Relaxed surfaces of Ge5Zr12C8 (P-62m)

Miller indices refer to the conventional cell with roughly a = 5.8 Å, c = 40.5 Å. A slab's termination, or an adsorbate's site, needn't be the most stable one. Unless it was free, the lattice is the bulk crystal's, which may come from another functional.

A (0001) slab (24 C, 15 Ge and 36 Zr atoms), relaxed in r2SCAN:
75
Lattice="5.808 0 0 -2.904 5.0298 0 0 0 52.94" pbc="T T F"
Ge 1.5 0 7.404
Ge -0.75 1.299 7.404
Ge 2.154 3.731 7.404
Zr 3.849 0 9.622
Zr 0.979 1.696 9.622
Zr -1.925 3.333 9.622
C 0 0 10.847
C 2.904 1.677 10.81
C 0 3.353 10.81
Zr 1.924 0 12.22
Zr -0.962 1.666 12.22
Zr 1.942 3.363 12.22
C 3.873 0 13.628
C 0.968 1.676 13.628
C -1.936 3.354 13.628
Zr 0 0 14.83
Zr 2.904 1.677 14.82
Zr 0 3.353 14.82
Ge 1.94 0 16.969
Ge -0.97 1.68 16.969
Ge 1.934 3.35 16.969
Zr 0 0 19.118
Zr 2.904 1.677 19.12
Zr 0 3.353 19.12
C 3.872 0 20.314
C 0.968 1.677 20.314
C -1.936 3.353 20.314
Zr 1.936 0 21.719
Zr -0.968 1.677 21.719
Zr 1.936 3.353 21.719
C 0 0 23.121
C 2.904 1.677 23.12
C 0 3.353 23.12
Zr 3.872 0 24.317
Zr 0.968 1.676 24.317
Zr -1.936 3.354 24.317
Ge 1.944 0 26.47
Ge -0.972 1.684 26.47
Ge 1.932 3.346 26.47
Zr 3.872 0 28.623
Zr 0.968 1.676 28.623
Zr -1.936 3.354 28.623
C 0 0 29.819
C 2.904 1.677 29.82
C 0 3.353 29.82
Zr 1.936 0 31.221
Zr -0.968 1.677 31.221
Zr 1.936 3.353 31.221
C 3.872 0 32.626
C 0.968 1.677 32.626
C -1.936 3.353 32.626
Zr 0 0 33.822
Zr 2.904 1.677 33.82
Zr 0 3.353 33.82
Ge 1.94 0 35.971
Ge -0.97 1.68 35.971
Ge 1.934 3.35 35.971
Zr 0 0 38.11
Zr 2.904 1.677 38.121
Zr 0 3.353 38.121
C 3.873 0 39.312
C 0.968 1.676 39.312
C -1.936 3.354 39.312
Zr 1.924 0 40.72
Zr -0.962 1.666 40.72
Zr 1.942 3.363 40.72
C 0 0 42.093
C 2.904 1.677 42.13
C 0 3.353 42.13
Zr 3.849 0 43.318
Zr 0.979 1.696 43.318
Zr -1.925 3.333 43.318
Ge 1.5 0 45.536
Ge -0.75 1.299 45.536
Ge 2.154 3.731 45.536
